Relaxed structures: Fd-3m Ge(100) on Pm-3m SrTiO3(100)

1 cell of Ge(100) on 1 of SrTiO3(100), with [01-1] along [010]; the film is strained by −2.5% and −2.5% in the plane and +2.4% along its normal. The learned potential PET-MAD placed the film on the substrate, for up to three pairs of terminations. DFT then relaxed up to 6 Å on each side of the interface, with the rest of the substrate held and the rest of the film rigid, and the same atoms of each slab alone.

The strained slab of Fd-3m Ge(100) alone (Ge16H2), relaxed in r2SCAN+rVV10:
18
Lattice="3.902 0 0 0 3.902 0 0 0 35.84" pbc="T T F"
Ge 1.944 3.084 6.802
Ge 3.896 2.21 8.03
Ge 3.897 0.281 9.532
Ge 1.946 0.297 10.995
Ge 1.945 2.249 12.449
Ge 3.896 2.249 13.897
Ge 3.896 0.298 15.345
Ge 1.945 0.298 16.793
Ge 1.945 2.249 18.241
Ge 3.896 2.249 19.69
Ge 3.896 0.298 21.138
Ge 1.945 0.298 22.586
Ge 1.95 2.249 24.033
Ge 0 2.249 25.481
Ge 0.001 0.299 26.92
Ge 1.954 0.315 28.33
H 1.947 1.505 29.266
H 1.95 3.047 29.293

The interface (Ge16H2O15Sr5Ti5), relaxed in r2SCAN+rVV10:
43
Lattice="3.902 0 0 0 3.902 0 0 0 56" pbc="T T F"
O 1.948 1.948 6.97
Sr 0.004 0.002 7.178
O 3.901 1.949 8.916
Ti 1.952 1.952 8.87
O 1.95 3.9 8.915
Sr 0.002 0.001 10.924
O 1.95 1.949 10.881
O 1.951 0 12.816
O 0 1.951 12.816
Ti 1.951 1.951 12.816
Sr 0 0 14.767
O 1.951 1.951 14.767
O 1.951 0 16.718
O 0 1.951 16.718
Ti 1.951 1.951 16.718
Sr 0 0 18.669
O 1.951 1.951 18.669
O 1.961 0.008 20.628
Ti 1.921 1.916 20.614
O 0.012 1.954 20.612
O 1.983 1.984 22.567
Sr 3.855 3.841 22.586
O 0.042 1.903 24.428
Ti 1.834 1.843 24.478
O 2.021 3.887 24.61
Ge 2.092 3.338 26.546
Ge 0.139 0.211 27.765
Ge 0.111 2.151 29.249
Ge 2.062 2.062 30.697
Ge 2.065 0.113 32.145
Ge 0.114 0.113 33.593
Ge 0.114 2.064 35.041
Ge 2.065 2.064 36.489
Ge 2.065 0.113 37.937
Ge 0.114 0.113 39.385
Ge 0.114 2.064 40.833
Ge 2.065 2.064 42.281
Ge 2.07 0.113 43.728
Ge 0.119 0.113 45.176
Ge 0.12 2.064 46.616
Ge 2.073 2.08 48.025
H 2.069 0.91 48.988
H 2.066 3.271 48.962
